Relaxed structures: Cmcm NiB(111) on Ia-3 La2O3(110)

6 cells of NiB(111) on 1 of La2O3(110), with [11-2] along [1-1-1]; the film is strained by +0.3% and −4.2% in the plane and +2.2% along its normal. The learned potential PET-MAD placed the film on the substrate, for up to three pairs of terminations. DFT then relaxed up to 6 Å on each side of the interface, with the rest of the substrate held and the rest of the film rigid, and the same atoms of each slab alone.

The interface (72 B, 40 La, 72 Ni and 60 O atoms), relaxed in r2SCAN+rVV10:
244
Lattice="9.8162 0 0 -3.2721 9.2548 0 0 0 44.8" pbc="T T F"
La 1.867 5.608 6.81
O 5.573 0.933 6.861
O 5.866 8.563 6.907
O 4.21 5.542 6.993
La -1.835 7.83 7.018
La 4.71 3.201 7.05
O -0.43 5.976 7.101
La 7.859 1.274 7.213
O 2.182 3.456 7.214
O 6.941 3.511 7.308
O -0.828 9.176 8.526
La 4.751 7.072 8.608
O 2.235 6.875 8.691
O -0.577 2.401 8.836
La -1.573 4.601 8.831
O 7.155 6.83 8.931
La 1.604 9.248 8.882
La 1.767 2.192 9.144
O 7.274 0.117 9.178
O 4.268 2.349 9.163
O 4.337 5.976 10.744
La -1.453 7.955 10.722
O 7.106 3.474 10.754
La 8.341 1.429 10.92
O -0.543 5.659 10.864
La 1.822 6.041 10.921
O 2.224 3.686 10.993
O 0.886 0.883 11.071
La 4.739 3.617 11.129
O 0.866 8.359 11.056
O 4.167 9.246 12.601
La 7.994 4.759 12.673
O -2.488 7.166 12.691
O 4.056 2.019 12.812
La 1.636 2.314 12.901
La 4.908 6.941 12.901
O -0.784 2.609 12.991
O 2.488 6.716 13.112
La 1.822 9.123 13.13
O 5.649 4.636 13.201
La 8.367 1.025 14.676
O 2.377 3.726 14.747
O 1.041 0.953 14.837
O -0.895 5.52 14.762
La 4.722 3.207 14.905
La -1.823 7.834 14.905
O 5.503 7.937 15.048
O 0.551 8.241 14.973
O 5.993 1.169 15.062
La 1.45 5.916 15.133
O 5.76 4.558 16.608
O 8.775 2.271 16.698
La 1.45 2.446 16.68
O 2.721 7.071 16.819
La 4.908 0 16.909
La -1.636 4.627 16.909
O 3.823 2.184 16.998
La 5.095 6.809 17.137
O -2.231 6.984 17.119
O 0.784 4.697 17.209
La 5.095 3.339 18.684
O 5.993 1.014 18.844
O 1.041 1.318 18.769
O 0.551 8.085 18.755
La 8.367 1.421 18.912
La 1.822 6.048 18.912
O 5.503 8.302 18.98
O 7.439 3.735 19.055
O 4.167 5.529 19.07
La -1.823 8.23 19.141
O 0.876 4.597 20.611
La 4.712 0.132 20.709
O 4.046 2.514 20.688
O 7.33 6.661 20.878
La 4.92 6.966 20.912
O 2.513 7.254 20.94
La 1.626 2.279 20.967
O 9 2.043 21.106
La -1.443 4.505 21.114
O -0.932 9.215 21.187
La 1.84 5.686 22.635
O 5.66 0.973 22.826
O 4.346 5.595 22.803
La 4.791 3.266 22.864
O 5.656 8.29 22.92
O 2.397 3.391 23.013
O 7.154 3.645 22.994
La -1.805 7.882 22.982
La 8.032 1.266 23.142
O -0.549 5.857 23.098
O 2.623 0.308 24.135
O -0.243 2.6 24.216
O 2.337 7.273 24.216
La 4.585 7.005 24.702
La -1.42 4.516 24.784
La 1.547 9.238 24.899
La 1.865 2.273 24.992
O 6.958 6.447 25.239
O 7.374 0.141 25.328
O 4.536 2.823 25.274
B 4.609 3.035 26.627
B 6.851 6.352 26.635
B 7.386 0.111 26.713
B 1.906 6.233 27.206
B 2.452 0.046 27.286
B -0.276 3.095 27.312
Ni 2.909 4.353 27.417
Ni 0.719 1.233 27.533
Ni 5.676 1.246 27.538
Ni 7.823 4.305 27.506
Ni 0.188 7.412 27.452
Ni 5.158 7.399 27.517
Ni 5.384 4.944 27.628
B 6.237 3.125 27.683
Ni 0.442 4.973 27.696
B -1.397 6.204 27.723
B 3.601 6.211 27.667
B 4.128 0.043 27.805
B 8.967 0.024 27.759
Ni 3.207 1.897 27.809
Ni 8.08 1.866 27.774
B 1.406 3.131 27.832
Ni -2.269 8.058 27.776
Ni 2.675 8.06 27.761
B 3.817 5.023 29.092
B 1.596 1.938 29.212
B 6.49 1.973 29.17
B -1.14 5.056 29.157
B 1.059 8.097 29.167
B 5.943 8.126 29.187
Ni 2.529 0.053 29.421
Ni 7.44 0.066 29.401
Ni -0.208 3.149 29.415
Ni 4.733 3.151 29.385
Ni 1.986 6.21 29.37
Ni 6.894 6.23 29.369
Ni 2.266 3.786 29.818
Ni -0.484 6.873 29.839
Ni 4.425 6.863 29.846
Ni 0.054 0.696 29.87
Ni 4.975 0.694 29.862
Ni 7.147 3.796 29.855
B 5.379 5.008 29.937
B 3.212 1.923 29.988
B 8.091 1.925 29.975
B 0.469 5.01 29.966
B -2.264 8.083 29.973
B 2.656 8.078 29.968
B 0.662 3.784 31.249
B 5.55 3.784 31.237
B -2.079 6.853 31.243
B 2.834 6.857 31.249
B 3.382 0.692 31.268
B 8.277 0.692 31.251
Ni 1.606 1.921 31.428
Ni 6.514 1.924 31.43
Ni -1.117 5.004 31.428
Ni 3.789 5 31.421
Ni 1.059 8.083 31.431
Ni 5.971 8.085 31.434
Ni -0.859 2.554 31.849
Ni 4.049 2.554 31.849
Ni 1.323 5.639 31.849
Ni 6.231 5.639 31.849
Ni -1.404 8.724 31.849
Ni 3.504 8.724 31.849
B 0.089 0.699 32.021
B 4.997 0.699 32.021
B 2.27 3.784 32.021
B 7.178 3.784 32.021
B -0.456 6.869 32.021
B 4.452 6.869 32.021
B 2.461 2.566 33.296
B 7.369 2.566 33.296
B -0.266 5.651 33.296
B 4.642 5.651 33.296
B -2.993 8.735 33.296
B 1.916 8.735 33.296
Ni 3.409 0.71 33.466
Ni 8.317 0.71 33.466
Ni 0.682 3.795 33.466
Ni 5.591 3.795 33.466
Ni -2.044 6.88 33.466
Ni 2.864 6.88 33.466
Ni 0.938 1.347 33.885
Ni 5.846 1.347 33.885
Ni 3.12 4.432 33.885
Ni 8.028 4.432 33.885
Ni 0.393 7.517 33.885
Ni 5.301 7.517 33.885
B -0.829 2.567 34.045
B 4.079 2.567 34.045
B 1.353 5.652 34.045
B 6.261 5.652 34.045
B -1.374 8.737 34.045
B 3.534 8.737 34.045
B 4.264 1.341 35.336
B 9.172 1.341 35.336
B 1.537 4.425 35.336
B 6.446 4.425 35.336
B -1.189 7.51 35.336
B 3.719 7.51 35.336
Ni 2.496 2.576 35.463
Ni 7.404 2.576 35.463
Ni -0.23 5.661 35.463
Ni 4.678 5.661 35.463
Ni -2.957 8.746 35.463
Ni 1.951 8.746 35.463
Ni 2.731 0.127 35.874
Ni 7.639 0.127 35.874
Ni 0.004 3.212 35.874
Ni 4.912 3.212 35.874
Ni 2.186 6.297 35.874
Ni 7.094 6.297 35.874
B 0.979 1.328 36.111
B 5.887 1.328 36.111
B 3.161 4.413 36.111
B 8.069 4.413 36.111
B 0.434 7.498 36.111
B 5.342 7.498 36.111
B 1.165 0.125 37.537
B 6.073 0.125 37.537
Ni 4.293 1.367 37.525
Ni 9.201 1.367 37.525
B 3.346 3.21 37.537
B 8.254 3.21 37.537
Ni 1.566 4.451 37.525
Ni 6.474 4.451 37.525
B 0.619 6.295 37.537
B 5.527 6.295 37.537
Ni -1.16 7.536 37.525
Ni 3.748 7.536 37.525
Ni 1.786 2.007 37.85
Ni 6.694 2.007 37.85
Ni -0.941 5.092 37.85
Ni 3.967 5.092 37.85
Ni 1.24 8.177 37.85
Ni 6.148 8.177 37.85
B 2.836 0.129 38.036
B 7.744 0.129 38.036
B 0.109 3.214 38.036
B 5.017 3.214 38.036
B 2.29 6.299 38.036
B 7.199 6.299 38.036

The strained slab of Cmcm NiB(111) alone (72 B and 72 Ni atoms), relaxed in r2SCAN+rVV10:
144
Lattice="9.8162 0 0 -3.2721 9.2548 0 0 0 24" pbc="T T F"
B 2.489 0.069 6.593
B 7.397 0.069 6.593
B -0.238 3.154 6.593
B 4.67 3.154 6.593
B 1.943 6.239 6.593
B 6.851 6.239 6.593
Ni 0.793 1.272 6.778
Ni 5.702 1.272 6.778
Ni 2.975 4.357 6.778
Ni 7.883 4.357 6.778
Ni 0.248 7.442 6.778
Ni 5.156 7.442 6.778
B 4.162 0.065 7.093
B 9.07 0.065 7.093
Ni 3.222 1.91 7.106
Ni 8.13 1.91 7.106
B 1.435 3.15 7.093
B 6.343 3.15 7.093
Ni 0.495 4.995 7.106
Ni 5.403 4.995 7.106
B -1.291 6.235 7.093
B 3.617 6.235 7.093
Ni -2.232 8.08 7.106
Ni 2.676 8.08 7.106
B 1.613 1.945 8.497
B 6.521 1.945 8.497
B -1.114 5.03 8.497
B 3.794 5.03 8.497
B 1.068 8.115 8.497
B 5.976 8.115 8.497
Ni 2.556 0.061 8.751
Ni 7.464 0.061 8.751
Ni -0.171 3.146 8.751
Ni 4.737 3.146 8.751
Ni 2.01 6.231 8.751
Ni 6.918 6.231 8.751
Ni 0.093 0.703 9.176
Ni 5.001 0.703 9.176
Ni 2.274 3.788 9.176
Ni 7.182 3.788 9.176
Ni -0.453 6.873 9.176
Ni 4.455 6.873 9.176
B 3.22 1.924 9.316
B 8.128 1.924 9.316
B 0.493 5.009 9.316
B 5.401 5.009 9.316
B -2.234 8.094 9.316
B 2.674 8.094 9.316
B 3.408 0.7 10.597
B 8.316 0.7 10.597
B 0.681 3.785 10.597
B 5.589 3.785 10.597
B -2.046 6.87 10.597
B 2.862 6.87 10.597
Ni 1.633 1.922 10.768
Ni 6.541 1.922 10.768
Ni -1.094 5.007 10.768
Ni 3.814 5.007 10.768
Ni 1.088 8.092 10.769
Ni 5.996 8.092 10.769
Ni -0.833 2.561 11.193
Ni 4.075 2.561 11.193
Ni 1.348 5.646 11.193
Ni 6.256 5.646 11.193
Ni -1.378 8.731 11.193
Ni 3.53 8.731 11.193
B 0.115 0.706 11.365
B 5.023 0.706 11.365
B 2.296 3.791 11.365
B 7.204 3.791 11.365
B -0.431 6.876 11.365
B 4.478 6.876 11.365
B 2.487 2.572 12.639
B 7.395 2.572 12.639
B -0.24 5.657 12.639
B 4.668 5.657 12.639
B -2.967 8.742 12.639
B 1.941 8.742 12.639
Ni 3.435 0.717 12.809
Ni 8.343 0.717 12.809
Ni 0.708 3.802 12.809
Ni 5.616 3.802 12.809
Ni -2.018 6.887 12.809
Ni 2.89 6.887 12.809
Ni 0.964 1.354 13.229
Ni 5.872 1.354 13.229
Ni 3.145 4.439 13.229
Ni 8.053 4.439 13.229
Ni 0.418 7.524 13.229
Ni 5.327 7.524 13.229
B -0.803 2.574 13.389
B 4.105 2.574 13.389
B 1.378 5.658 13.389
B 6.287 5.658 13.389
B -1.348 8.743 13.389
B 3.56 8.743 13.389
B 4.29 1.347 14.68
B 9.198 1.347 14.68
B 1.563 4.432 14.68
B 6.471 4.432 14.68
B -1.164 7.517 14.68
B 3.745 7.517 14.68
Ni 2.522 2.583 14.807
Ni 7.43 2.583 14.807
Ni -0.205 5.668 14.807
Ni 4.704 5.668 14.807
Ni -2.931 8.753 14.807
Ni 1.977 8.753 14.807
Ni 2.757 0.134 15.218
Ni 7.665 0.134 15.218
Ni 0.03 3.219 15.218
Ni 4.938 3.219 15.218
Ni 2.211 6.303 15.218
Ni 7.12 6.303 15.218
B 1.005 1.335 15.455
B 5.913 1.335 15.455
B 3.187 4.42 15.455
B 8.095 4.42 15.455
B 0.46 7.505 15.455
B 5.368 7.505 15.455
B 1.19 0.131 16.881
B 6.098 0.131 16.881
Ni 4.319 1.373 16.869
Ni 9.227 1.373 16.869
B 3.372 3.216 16.881
B 8.28 3.216 16.881
Ni 1.592 4.458 16.869
Ni 6.5 4.458 16.869
B 0.645 6.301 16.881
B 5.553 6.301 16.881
Ni -1.134 7.543 16.869
Ni 3.774 7.543 16.869
Ni 1.812 2.014 17.194
Ni 6.72 2.014 17.194
Ni -0.915 5.099 17.194
Ni 3.993 5.099 17.194
Ni 1.266 8.184 17.194
Ni 6.174 8.184 17.194
B 2.861 0.136 17.379
B 7.77 0.136 17.379
B 0.135 3.22 17.379
B 5.043 3.22 17.379
B 2.316 6.305 17.379
B 7.224 6.305 17.379

The interface (72 B, 40 La, 72 Ni and 60 O atoms), relaxed in r2SCAN+rVV10:
244
Lattice="9.8162 0 0 -3.2721 9.2548 0 0 0 44.8" pbc="T T F"
La 4.711 0.272 6.746
O 0.89 4.561 6.69
O 4.1 2.507 6.758
O 7.115 6.402 6.89
La 1.665 2.4 6.978
La 4.948 6.988 6.951
O 2.652 7.501 6.969
La -1.365 4.477 7.136
O -0.659 2.122 7.227
O 2.568 0.045 7.301
La 1.816 5.771 8.466
O 5.628 8.332 8.633
O 5.627 0.937 8.719
O 4.325 5.663 8.673
La -1.796 7.83 8.756
La 4.753 3.272 8.853
O 7.13 3.611 8.948
O -0.551 5.779 8.95
O 2.262 3.368 8.998
La 8.031 1.32 9.064
O -0.788 9.168 10.548
O 2.236 6.903 10.613
La 4.723 7.082 10.645
O -0.532 2.456 10.771
La 4.898 0.006 10.851
La -1.616 4.638 10.851
O 7.094 6.813 10.901
O 7.343 0.053 11.143
La 1.826 2.185 11.061
O 4.312 2.358 11.06
La -1.45 7.966 12.602
O 7.095 3.458 12.673
O 4.314 5.945 12.688
La 8.367 1.421 12.83
O -0.551 5.642 12.762
La 1.822 6.048 12.83
O 2.231 3.675 12.898
O 0.895 0.901 12.988
O 0.895 8.362 12.973
La 4.722 3.602 13.059
O 4.167 9.246 14.534
La 7.994 4.759 14.606
O -2.488 7.166 14.623
O 4.056 2.019 14.744
La 1.636 2.314 14.834
La 4.908 6.941 14.834
O -0.784 2.609 14.924
O 2.488 6.716 15.045
O 5.649 4.636 15.134
La 1.822 9.123 15.062
La 8.367 1.025 16.61
O 2.377 3.726 16.68
O -0.895 5.52 16.695
O 1.041 0.953 16.77
La 4.722 3.207 16.838
La -1.823 7.834 16.838
O 0.551 8.241 16.906
O 5.993 1.169 16.995
O 5.503 7.937 16.981
La 1.45 5.916 17.066
O 5.76 4.558 18.541
O 8.775 2.271 18.631
La 1.45 2.446 18.613
La 4.908 0 18.842
La -1.636 4.627 18.842
O 2.721 7.071 18.752
O 3.823 2.184 18.931
O 0.784 4.697 19.142
La 5.095 6.809 19.07
O -2.231 6.984 19.052
La 5.102 3.358 20.635
O 1.064 1.335 20.724
O 0.545 8.068 20.681
O 5.992 1.026 20.773
La 8.353 1.433 20.844
La 1.848 6.041 20.841
O 5.503 8.329 20.863
O 7.455 3.769 20.97
O 4.162 5.545 20.963
La -1.842 8.233 21.03
La 4.742 0.114 22.628
O 4.033 2.52 22.661
O 1.107 4.575 22.667
O 7.299 6.699 22.731
La 1.655 2.268 22.825
La 4.886 6.958 22.887
O -0.716 2.193 23.009
O 2.472 7.244 22.951
La -1.378 4.596 23.051
O 2.384 0.009 23.174
O 4.144 5.298 24.378
O 5.769 8.607 24.36
O 5.885 0.992 24.481
O 7.083 3.605 24.586
La 1.85 5.713 24.6
O -0.386 6.171 24.593
La -1.855 7.881 24.702
La 4.882 3.184 24.794
La 8.035 1.364 24.902
O 2.032 2.844 25.402
B 1.979 2.659 26.714
B 5.766 1.085 27.381
B 7.953 4.17 27.37
B 4.133 5.704 27.363
B 0.329 7.25 27.41
B 6.322 8.817 27.417
Ni 3.681 1.421 27.593
Ni -0.174 3.007 27.579
Ni 5.838 4.525 27.622
Ni 2.028 6.034 27.648
Ni -1.803 7.604 27.665
Ni 4.2 9.137 27.654
Ni 1.27 0.895 27.862
B 9.042 1.144 27.924
Ni 7.256 2.399 27.927
B 5.207 2.667 27.913
Ni 3.432 3.933 27.904
B 1.407 4.165 27.924
Ni -0.369 5.474 27.906
B 7.395 5.744 27.904
Ni 5.631 7.021 27.912
B 3.579 7.277 27.901
Ni 1.816 8.551 27.901
B -0.245 8.842 27.883
B 7.847 0.906 29.337
B 4.008 2.443 29.299
B 0.214 3.977 29.302
B 6.211 5.53 29.327
B 2.399 7.081 29.337
B -1.421 8.65 29.321
Ni 1.936 2.722 29.529
Ni 0.296 7.321 29.547
Ni 5.749 1.151 29.554
Ni 7.931 4.24 29.563
Ni 4.113 5.788 29.563
Ni 6.302 8.872 29.557
Ni 3.356 0.606 29.989
Ni -0.445 2.138 29.983
Ni 5.536 3.673 29.994
Ni 1.724 5.214 30.004
Ni -2.094 6.763 30.012
Ni 3.911 8.304 30.018
B 1.285 0.885 30.115
B 7.285 2.405 30.14
B 3.469 3.944 30.125
B -0.348 5.483 30.123
B 5.649 7.035 30.134
B 1.825 8.577 30.132
B 0.073 0.635 31.407
B 6.067 2.173 31.409
B 2.249 3.709 31.401
B -1.565 5.258 31.408
B 4.432 6.798 31.416
B 0.61 8.346 31.406
Ni 7.816 0.91 31.588
Ni 3.994 2.454 31.584
Ni 0.178 3.995 31.586
Ni 6.177 5.535 31.581
Ni 2.359 7.078 31.587
Ni -1.459 8.627 31.579
Ni 5.418 0.341 32.006
Ni 1.601 1.883 32.006
Ni 7.6 3.426 32.006
Ni 3.782 4.968 32.006
Ni -0.035 6.511 32.006
Ni 5.964 8.053 32.006
B 3.353 0.616 32.178
B -0.464 2.158 32.178
B 5.535 3.701 32.178
B 1.717 5.243 32.178
B -2.1 6.786 32.178
B 3.899 8.328 32.178
B 2.141 0.389 33.453
B 8.139 1.932 33.453
B 4.322 3.474 33.453
B 0.505 5.017 33.453
B 6.503 6.559 33.453
B 2.686 8.102 33.453
Ni 0.075 0.665 33.622
Ni 6.074 2.207 33.622
Ni 2.257 3.75 33.622
Ni -1.561 5.292 33.622
Ni 4.438 6.835 33.622
Ni 0.621 8.377 33.622
Ni 7.498 0.09 34.042
Ni 3.681 1.632 34.042
Ni -0.136 3.175 34.042
Ni 5.863 4.717 34.042
Ni 2.045 6.26 34.042
Ni -1.772 7.802 34.042
B 5.42 0.373 34.202
B 1.602 1.916 34.202
B 7.601 3.458 34.202
B 3.784 5 34.202
B -0.034 6.543 34.202
B 5.965 8.085 34.202
B 4.202 0.139 35.493
B 0.385 1.681 35.493
B 6.383 3.224 35.493
B 2.566 4.766 35.493
B -1.251 6.308 35.493
B 4.747 7.851 35.493
Ni 2.139 0.426 35.62
Ni 8.138 1.969 35.62
Ni 4.32 3.511 35.62
Ni 0.503 5.054 35.62
Ni 6.502 6.596 35.62
Ni 2.684 8.139 35.62
Ni 5.75 1.373 36.031
Ni 1.933 2.916 36.031
Ni 7.932 4.458 36.031
Ni 4.114 6.001 36.031
Ni 0.297 7.543 36.031
Ni 6.296 9.086 36.031
B 7.467 0.122 36.268
B 3.649 1.665 36.268
B -0.168 3.207 36.268
B 5.831 4.75 36.268
B 2.013 6.292 36.268
B -1.804 7.835 36.268
Ni 4.217 0.174 37.682
B 2.453 1.438 37.694
Ni 0.399 1.717 37.682
B 8.452 2.981 37.694
Ni 6.398 3.26 37.682
B 4.634 4.523 37.694
Ni 2.581 4.802 37.682
B 0.817 6.066 37.694
Ni -1.237 6.344 37.682
B 6.816 7.608 37.694
Ni 4.762 7.887 37.682
B 2.998 9.151 37.694
Ni 7.838 1.109 38.007
Ni 4.021 2.651 38.007
Ni 0.203 4.194 38.007
Ni 6.202 5.737 38.007
Ni 2.385 7.279 38.007
Ni -1.433 8.821 38.007
B 5.717 1.473 38.193
B 1.9 3.015 38.193
B 7.899 4.558 38.193
B 4.081 6.1 38.193
B 0.264 7.643 38.193
B 6.262 9.185 38.193
